Relaxed surfaces of ZrZnSi (Pnma)

Miller indices refer to the conventional cell with roughly a = 6.5 Å, b = 3.9 Å, c = 7.8 Å. A slab's termination, or an adsorbate's site, needn't be the most stable one. Unless it was free, the lattice is the bulk crystal's, which may come from another functional.

A (210) slab (20 Si, 20 Zn and 20 Zr atoms), relaxed in r2SCAN:
60
Lattice="7.6849 0 0 0 10.1641 0 0 0 26.5855" pbc="T T F"
Si 6.755 2.563 7.477
Si 4.773 7.645 7.477
Zr 5.277 4.973 7.872
Zr 6.25 10.055 7.872
Zn 4.311 2.002 8.081
Zn 7.216 7.084 8.081
Zn 0.486 4.406 8.315
Zn 3.356 9.488 8.315
Si 2.919 3.879 8.831
Si 0.924 8.961 8.831
Zr 1.279 1.543 8.87
Zr 2.564 6.625 8.87
Si 4.738 0.436 10.059
Si 6.789 5.518 10.059
Zr 6.312 2.798 10.262
Zr 5.215 7.88 10.262
Zn 4.368 5.016 10.578
Zn 7.159 10.098 10.578
Zn 3.257 2.193 10.952
Zn 0.586 7.275 10.952
Zr 1.341 4.427 11.317
Zr 2.501 9.509 11.317
Si 0.878 1.698 11.56
Si 2.964 6.78 11.56
Si 4.685 3.423 12.516
Si 6.843 8.505 12.516
Zr 5.202 0.708 12.768
Zr 6.326 5.79 12.768
Zn 7.075 2.954 13.07
Zn 4.453 8.036 13.07
Zn 0.61 0.03 13.516
Zn 3.232 5.112 13.516
Zr 2.483 2.276 13.817
Zr 1.359 7.358 13.817
Si 0.842 4.642 14.069
Si 3 9.724 14.069
Si 6.807 1.285 15.026
Si 4.721 6.367 15.026
Zr 5.184 3.639 15.268
Zr 6.344 8.721 15.268
Zn 4.428 0.79 15.633
Zn 7.099 5.872 15.633
Zn 0.526 3.049 16.008
Zn 3.317 8.131 16.008
Zr 1.373 0.185 16.323
Zr 2.47 5.268 16.323
Si 2.947 2.547 16.527
Si 0.896 7.629 16.527
Zr 6.406 1.441 17.716
Zr 5.121 6.523 17.716
Si 6.761 4.186 17.754
Si 4.766 9.268 17.754
Zn 4.329 3.66 18.271
Zn 7.199 8.742 18.271
Zn 3.374 0.981 18.505
Zn 0.469 6.063 18.505
Zr 1.434 3.092 18.714
Zr 2.408 8.174 18.714
Si 0.93 0.42 19.109
Si 2.912 5.502 19.109

A (101) slab (12 Si, 12 Zn and 12 Zr atoms), relaxed in r2SCAN:
36
Lattice="3.8937 0 0 0 10.0858 0 0 0 29.0124" pbc="T T F"
Zn 0.973 2.237 7.574
Si 2.92 7.284 7.746
Zn 0.973 6.006 8.115
Si 2.92 1.08 8.508
Zr 2.92 3.977 8.617
Zr 0.973 9.023 8.616
Si 0.973 4.753 10.357
Zr 2.92 6.87 10.439
Zr 0.973 1.92 10.482
Zn 2.92 9.842 10.649
Si 0.973 8.566 11.421
Zn 2.92 3.839 11.553
Si 2.92 1.559 12.538
Zn 0.973 6.237 12.507
Zn 0.973 0.259 13.253
Zr 2.92 8.146 13.545
Zr 0.973 3.192 13.693
Si 2.92 5.322 13.656
Zr 2.92 1.039 15.32
Si 0.973 8.994 15.356
Zr 0.973 6.17 15.467
Zn 2.92 3.971 15.759
Si 0.973 2.671 16.475
Zn 2.92 8.079 16.506
Zn 0.973 0.392 17.459
Si 2.92 5.751 17.592
Zn 0.973 4.474 18.364
Zr 2.92 2.31 18.531
Zr 0.973 7.446 18.573
Si 2.92 9.564 18.656
Zr 0.973 0.253 20.396
Zr 2.92 5.293 20.397
Si 0.973 3.15 20.505
Zn 2.92 8.31 20.897
Si 0.973 7.032 21.267
Zn 2.92 1.994 21.439

A (001) slab (8 Si, 8 Zn and 8 Zr atoms), relaxed in r2SCAN:
24
Lattice="3.8937 0 0 0 6.532 0 0 0 29.1346" pbc="T T F"
Zn 2.92 2.174 7.442
Si 2.92 4.735 7.801
Zr 0.973 0.087 8.235
Zr 0.973 3.373 9.292
Si 2.92 1.449 9.859
Zn 2.92 5.444 10.122
Zn 0.973 1.124 11.31
Si 0.973 5.096 11.56
Zr 2.92 3.191 12.098
Zr 2.92 6.458 13.191
Si 0.973 1.838 13.723
Zn 0.973 4.392 13.96
Zn 2.92 2.14 15.175
Si 2.92 4.694 15.411
Zr 0.973 0.074 15.943
Zr 0.973 3.341 17.036
Si 2.92 1.436 17.574
Zn 2.92 5.408 17.824
Zn 0.973 1.088 19.013
Si 0.973 5.083 19.275
Zr 2.92 3.159 19.842
Zr 2.92 6.445 20.9
Si 0.973 1.797 21.334
Zn 0.973 4.358 21.693

A (013) slab (20 Si, 20 Zn and 20 Zr atoms), relaxed in r2SCAN:
60
Lattice="6.532 0 0 0 13.9822 0 0 0 24.4983" pbc="T T F"
Zr 0.097 1.16 7.765
Si 1.422 3.601 7.804
Zn 5.388 3.759 7.827
Zn 1.108 6.083 7.797
Zr 3.169 8.151 7.765
Si 1.844 10.592 7.804
Zn 4.41 10.75 7.827
Zn 2.158 13.074 7.797
Si 5.125 6.269 8.059
Si 4.673 13.26 8.059
Zr 3.301 1.64 8.466
Zr 6.497 8.631 8.466
Zr 3.197 4.839 9.526
Zr 0.069 11.83 9.526
Si 1.438 0.324 9.978
Si 1.828 7.315 9.978
Zn 1.117 2.778 10.083
Zn 2.149 9.769 10.083
Zn 5.361 0.443 10.18
Si 5.1 2.889 10.207
Zn 4.437 7.434 10.18
Si 4.698 9.88 10.207
Zr 6.458 5.417 10.547
Zr 3.34 12.408 10.547
Zr 3.182 1.574 11.829
Zr 0.084 8.565 11.829
Si 1.833 4.095 12.043
Si 1.433 11.086 12.043
Zn 4.382 4.219 12.226
Zn 5.416 11.21 12.226
Zn 2.15 6.511 12.273
Zn 1.116 13.502 12.273
Si 4.699 6.634 12.455
Si 5.099 13.625 12.455
Zr 6.448 2.165 12.669
Zr 3.35 9.156 12.669
Zr 0.074 5.312 13.951
Zr 3.192 12.303 13.951
Si 1.834 0.849 14.291
Zn 2.095 3.296 14.318
Si 1.432 7.84 14.291
Zn 1.171 10.287 14.318
Zn 4.383 0.961 14.415
Zn 5.415 7.952 14.415
Si 4.704 3.414 14.52
Si 5.094 10.405 14.52
Zr 3.335 5.89 14.972
Zr 6.463 12.882 14.972
Zr 0.035 2.098 16.033
Zr 3.231 9.089 16.033
Si 1.407 4.46 16.439
Si 1.859 11.451 16.439
Si 4.688 0.137 16.695
Zr 3.363 2.578 16.733
Zn 5.424 4.647 16.702
Zn 1.144 6.97 16.671
Si 5.11 7.128 16.695
Zr 6.435 9.57 16.733
Zn 4.374 11.638 16.702
Zn 2.122 13.962 16.671

A (112) slab (20 Si, 20 Zn and 20 Zr atoms), relaxed in r2SCAN:
60
Lattice="7.6045 0 0 -3.6172 10.1883 0 0 0 26.4126" pbc="T T F"
Si 2.317 5.016 7.541
Zn 0.749 9.68 7.573
Si -0.676 7.727 7.68
Zn 1.451 2.684 7.763
Zr 4.4 6.741 8
Zr 6.342 1.642 8.054
Zn 4.554 3.919 8.108
Si 3.005 9.114 8.399
Zr -0.376 4.902 8.47
Si 3.652 1.657 8.643
Zn 1.591 7.084 8.632
Zr -2.052 9.999 8.589
Si 0.279 2.71 10.053
Zn -1.3 7.556 10.053
Si 5.062 5.434 10.223
Zr 2.423 4.639 10.349
Zr 0.723 9.665 10.447
Zn 7.091 0.409 10.472
Zn 2.495 1.743 10.845
Zr 5.238 2.691 10.909
Zr 3.547 7.748 10.981
Si 0.904 6.884 11.092
Si -1.897 9.628 11.321
Zn -0.337 4.786 11.362
Si 5.884 0.55 12.58
Zn 4.324 5.382 12.551
Si 3.069 3.284 12.718
Zr 0.433 2.446 12.915
Zr -1.257 7.49 12.976
Zn 1.516 8.437 12.991
Zr 3.25 0.502 13.436
Zn -3.139 9.744 13.422
Zr 1.561 5.547 13.498
Si -1.075 4.709 13.694
Si 3.714 7.442 13.833
Zn 5.275 2.611 13.862
Zn 2.33 3.206 15.05
Si 0.273 8.553 15.092
Si 1.089 1.108 15.32
Zr 6.051 0.244 15.432
Zr 4.36 5.302 15.503
Zn -0.501 6.25 15.568
Zn 2.508 7.584 15.941
Zr -2.346 8.515 15.965
Zr -0.43 3.354 16.064
Si 4.537 2.558 16.189
Zn 3.294 0.436 16.36
Si 1.714 5.282 16.36
Zn 0.403 0.908 17.781
Si -1.658 6.335 17.769
Zr 0.429 8.182 17.824
Zr 2.37 3.091 17.942
Si 2.976 9.067 18.013
Zn 5.044 4.073 18.304
Zr 5.199 1.251 18.413
Zr 3.256 6.351 18.358
Zn 0.543 5.308 18.649
Si 2.67 0.266 18.732
Zn -2.372 8.501 18.839
Si -0.323 2.977 18.871
